Relaxed surfaces of Ca4Bi3 (I-43d)

Miller indices refer to the conventional cell with roughly a = 9.6 Å. A slab's termination, or an adsorbate's site, needn't be the most stable one. Unless it was free, the lattice is the bulk crystal's, which may come from another functional.

A (100) slab (18 Bi and 24 Ca atoms), relaxed in r2SCAN with the first 16 atoms held:
42
Lattice="9.6469 0 0 0 9.6469 0 0 0 29.4904" pbc="T T F"
Bi 2.412 6.029 12.333
Bi 7.235 8.441 12.333
Ca 5.536 5.536 13.046
Ca 4.111 8.934 13.046
Bi 4.823 2.412 13.539
Ca 7.948 1.699 14.032
Ca 1.699 3.125 14.032
Bi 1.206 0 14.745
Bi 8.441 4.823 14.745
Ca 1.699 6.522 15.458
Ca 7.948 7.948 15.458
Bi 4.823 7.235 15.951
Ca 4.111 0.713 16.444
Ca 5.536 4.111 16.444
Bi 7.235 1.206 17.157
Bi 2.412 3.618 17.157
Ca 1.353 0.196 8.004
Bi 8.128 1.275 8.089
Ca 8.429 4.346 8.128
Bi 0.223 7.014 8.619
Ca 6.874 8.027 9.25
Ca 3.219 6.757 9.452
Bi 3.925 0.125 9.704
Bi 5.814 4.932 9.721
Bi 0.014 2.42 10.6
Ca 6.439 1.818 10.715
Ca 3.211 3.155 10.675
Ca 8.961 5.556 11.544
Ca 0.663 8.96 11.565
Ca 0.663 0.687 17.925
Ca 8.961 4.091 17.946
Ca 3.211 6.492 18.816
Ca 6.439 7.829 18.775
Bi 0.014 7.227 18.89
Bi 5.814 4.715 19.77
Bi 3.925 9.522 19.787
Ca 3.219 2.89 20.038
Ca 6.874 1.62 20.241
Bi 0.223 2.633 20.872
Ca 8.429 5.301 21.363
Bi 8.128 8.372 21.401
Ca 1.353 9.451 21.486

A (100) slab (18 Bi and 24 Ca atoms), relaxed in r2SCAN with the first 17 atoms held:
42
Lattice="9.6469 0 0 0 9.6469 0 0 0 28.9973" pbc="T T F"
Ca 0.713 0.713 11.84
Ca 8.934 4.111 11.84
Bi 0 7.235 12.333
Ca 3.125 6.522 12.827
Ca 6.522 7.948 12.827
Bi 3.618 0 13.539
Bi 6.029 4.823 13.539
Ca 6.522 1.699 14.252
Ca 3.125 3.125 14.252
Bi 0 2.412 14.745
Ca 8.934 5.536 15.238
Ca 0.713 8.934 15.238
Bi 2.412 6.029 15.951
Bi 7.235 8.441 15.951
Ca 5.536 5.536 16.664
Ca 4.111 8.934 16.664
Bi 4.823 2.412 17.157
Bi 4.823 2.412 7.48
Ca 7.81 1.877 8.114
Ca 1.836 2.947 8.114
Bi 0.798 0.019 8.618
Bi 8.849 4.805 8.618
Ca 1.734 6.691 9.491
Ca 7.913 7.779 9.491
Bi 4.823 7.235 9.985
Ca 4.083 0.634 10.195
Ca 5.564 4.189 10.195
Bi 7.229 1.165 11.136
Bi 2.418 3.658 11.136
Ca 7.921 1.81 17.716
Ca 1.726 3.013 17.716
Bi 8.479 4.999 18.412
Bi 1.168 9.472 18.412
Ca 1.879 6.394 19.062
Ca 7.768 8.076 19.062
Bi 4.823 7.235 19.584
Ca 4.244 0.701 19.997
Ca 5.403 4.122 19.997
Bi 7.225 1.449 21.006
Bi 2.422 3.375 21.006
Ca 0.587 0.791 21.225
Ca 9.059 4.032 21.225

A (310) slab (24 Bi and 32 Ca atoms), relaxed in r2SCAN with the first 24 atoms held:
56
Lattice="9.6469 0 0 -4.8235 15.2531 0 0 0 26.3903" pbc="T T F"
Ca 4.111 7.176 10.803
Ca 1.699 14.802 10.803
Bi 1.206 5.339 10.942
Ca 4.111 3.501 11.081
Ca -3.125 11.128 11.081
Bi 7.235 2.669 11.323
Ca 0.713 8.528 11.254
Bi 4.823 14.109 11.323
Ca -1.699 14.351 12.155
Bi 3.618 9.915 12.467
Ca -1.699 5.478 12.779
Bi 2.412 1.907 13.611
Bi 4.823 5.72 13.611
Ca 0.713 11.301 13.681
Ca 8.934 1.074 13.854
Ca 6.522 8.701 13.854
Bi 1.206 14.49 13.993
Ca 1.699 5.027 14.132
Ca 4.111 12.653 14.132
Ca 5.536 2.427 14.304
Bi 0 8.008 14.374
Bi -2.412 11.821 14.374
Ca 3.125 8.25 15.206
Bi -1.206 3.813 15.518
Bi 0.376 2.631 7.28
Ca 5.082 8.656 7.504
Bi 1.873 14.213 7.631
Bi -3.544 11.615 7.694
Ca 2.337 5.222 7.995
Ca 6.514 2.08 8.096
Ca -0.792 9.876 8.122
Ca -1.106 13.665 8.094
Ca 4.906 14.671 8.072
Bi 2.067 8.497 8.204
Bi 5.505 5.455 8.318
Bi 3.073 1.586 8.52
Ca -1.186 4.948 9.122
Ca 3.017 11.467 9.383
Bi 7.163 7.785 10.051
Bi -0.053 11.855 10.573
Ca 0.677 2.12 10.697
Ca -1.666 14.668 15.707
Ca 5.292 5.204 16.741
Ca -0.907 10.42 16.83
Ca 1.902 2.634 16.853
Ca -0.666 6.53 16.967
Bi 2.264 10.891 17.002
Ca 1.646 13.994 17.112
Bi -4.668 14.898 17.094
Ca 5.377 11.48 17.272
Bi 6.258 8.33 17.404
Bi 4.898 1.719 17.546
Bi 2.296 5.767 17.551
Ca 7.867 2.093 17.97
Ca 3.406 8.386 18.71
Bi -2.26 13.54 18.67

A (211) slab (36 Bi and 48 Ca atoms), relaxed in r2SCAN with the first 32 atoms held:
84
Lattice="13.6428 0 0 0 16.709 0 0 0 26.835" pbc="T T F"
Ca 9.224 3.196 11.448
Ca 11.24 7.374 11.448
Ca 9.224 11.551 11.448
Ca 11.24 15.728 11.448
Ca 3.411 1.55 12.03
Ca 3.411 5.727 12.03
Ca 3.411 9.905 12.03
Ca 3.411 14.082 12.03
Bi 5.969 3.481 12.523
Bi 0.853 7.658 12.523
Bi 5.969 11.836 12.523
Bi 0.853 16.013 12.523
Ca 12.635 1.804 13.418
Ca 7.829 5.981 13.418
Ca 12.635 10.158 13.418
Ca 7.829 14.336 13.418
Bi 9.379 0.696 13.507
Bi 11.085 4.873 13.507
Bi 9.379 9.051 13.507
Bi 11.085 13.228 13.507
Bi 1.705 3.481 14
Bi 5.116 7.658 14
Bi 1.705 11.836 14
Bi 5.116 16.013 14
Ca 6.821 1.804 15.164
Ca 0 5.981 15.164
Ca 6.821 10.158 15.164
Ca 0 14.336 15.164
Ca 2.403 0.412 15.387
Ca 4.419 4.589 15.387
Ca 2.403 8.766 15.387
Ca 4.419 12.943 15.387
Ca 2.051 14.012 7.842
Ca 4.679 1.654 7.872
Ca 10.118 0.131 8.315
Bi 7.74 2.191 8.288
Ca 10.228 4.291 8.296
Ca 10.015 8.423 8.263
Ca 10.408 12.76 8.297
Bi 12.519 6.387 8.422
Bi 12.759 14.817 8.396
Bi 7.685 10.538 8.493
Bi 4.871 9.288 8.703
Bi 2.702 11.365 9.261
Bi 4.052 15.823 9.4
Bi 2.845 3.706 9.45
Ca 0.699 8.702 9.451
Ca 5.875 12.913 9.503
Ca 0.879 0.566 9.562
Ca 6.07 4.524 9.555
Bi 11.82 10.453 9.97
Bi 8.559 14.587 10.048
Bi 11.867 2.125 10.066
Bi 8.493 6.322 10.106
Ca 6.829 0.376 11.001
Ca 0.032 4.623 10.991
Ca 13.569 12.94 11.154
Ca 6.902 8.859 11.307
Ca 10.189 3.127 15.903
Ca 10.386 15.615 15.993
Ca 10.242 7.018 16.118
Ca 10.393 11.272 16.116
Bi 12.744 8.989 16.401
Bi 13.036 0.698 16.637
Bi 7.611 5.025 16.556
Bi 7.341 13.022 16.694
Ca 1.153 3.33 17.327
Ca 5.785 7.548 17.361
Ca 0.89 11.458 17.378
Bi 4.105 2.059 17.546
Ca 5.519 15.892 17.491
Bi 2.977 6.177 17.874
Bi 11.959 13.344 18.019
Bi 11.99 4.796 18.116
Bi 3.028 13.91 18.061
Bi 8.535 0.424 18.302
Bi 7.993 10.379 18.254
Bi 3.058 9.199 18.55
Ca 6.749 3 18.706
Ca 0.172 7.289 18.706
Ca 0.465 15.377 18.75
Ca 5.078 11.571 18.766
Ca 11.284 1.873 18.974
Ca 9.149 13.95 19.029

A (611) slab (42 Bi and 56 Ca atoms), relaxed in r2SCAN with the first 38 atoms held:
98
Lattice="13.6428 0 0 0 21.025 0 0 0 25.7076" pbc="T T F"
Bi 11.085 4.703 10.764
Bi 2.558 15.215 10.764
Ca 2.403 9.016 11.048
Ca 11.24 19.529 11.048
Bi 1.705 3.596 11.742
Bi 11.937 14.109 11.742
Ca 12.635 1.823 11.831
Ca 1.008 12.336 11.831
Ca 0 6.351 11.885
Bi 12.79 9.683 11.938
Ca 0 16.863 11.885
Bi 0.853 20.195 11.938
Ca 10.232 7.708 12.205
Ca 3.411 18.22 12.205
Bi 9.379 0.83 12.329
Bi 4.263 11.342 12.329
Ca 4.419 5.143 12.613
Ca 9.224 15.656 12.613
Bi 8.527 10.236 13.307
Bi 5.116 20.748 13.307
Ca 6.821 2.478 13.45
Ca 5.813 8.463 13.396
Ca 6.821 12.99 13.45
Ca 7.829 18.975 13.396
Bi 7.674 5.81 13.503
Bi 5.969 16.322 13.503
Ca 10.232 3.835 13.77
Ca 3.411 14.347 13.77
Bi 2.558 7.469 13.894
Bi 11.085 17.982 13.894
Ca 2.403 1.27 14.178
Ca 11.24 11.783 14.178
Bi 11.937 6.363 14.872
Bi 1.705 16.875 14.872
Ca 1.008 4.59 14.961
Ca 0 9.117 15.015
Ca 12.635 15.102 14.961
Ca 0 19.629 15.015
Ca 3.01 8.687 7.616
Ca 10.632 19.199 7.616
Bi 3.859 2.15 7.784
Bi 9.784 12.662 7.784
Ca 11.264 6.299 8.207
Ca 2.379 16.811 8.207
Bi 0.735 6.685 8.366
Bi 12.907 17.198 8.366
Bi 11.97 0.856 8.456
Bi 1.673 11.369 8.456
Ca 0.253 3.42 8.85
Ca 12.749 9.554 8.822
Ca 13.39 13.932 8.85
Ca 0.894 20.066 8.822
Bi 9.504 8.642 9.043
Bi 4.139 19.155 9.043
Ca 3.434 5.018 9.157
Ca 10.209 15.531 9.157
Ca 9.453 2.319 9.634
Ca 4.19 12.831 9.634
Bi 6.055 2.931 9.928
Bi 5.024 7.623 9.905
Bi 7.588 13.443 9.928
Bi 8.618 18.136 9.905
Ca 7.664 5.925 10.236
Ca 5.978 16.438 10.236
Ca 6.962 10.158 10.35
Ca 6.681 20.67 10.35
Ca 3.376 1.003 10.755
Ca 10.266 11.515 10.755
Bi 13.001 1.728 15.256
Bi 0.642 12.24 15.256
Ca 10.004 0.055 15.419
Ca 3.639 10.568 15.419
Bi 4.191 3.549 15.625
Ca 9.102 7.965 15.565
Bi 9.452 14.061 15.625
Ca 4.541 18.478 15.565
Ca 6.772 5.131 16.397
Ca 6.871 15.643 16.397
Ca 6.032 0.78 16.568
Bi 8.704 2.684 16.561
Ca 7.611 11.292 16.568
Bi 4.939 13.197 16.561
Bi 6.063 8.392 16.785
Bi 7.579 18.905 16.785
Ca 3.347 6.615 16.86
Ca 10.295 17.127 16.86
Ca 11.698 3.79 17.24
Ca 1.945 14.302 17.24
Bi 10.565 9.981 17.694
Bi 3.077 20.493 17.694
Bi 0.085 0.188 17.879
Ca 12.53 7.481 17.886
Bi 13.558 10.701 17.879
Ca 1.113 17.993 17.886
Ca 2.288 2.582 17.968
Ca 11.355 13.095 17.968
Bi 0.803 5.202 18.356
Bi 12.84 15.714 18.356
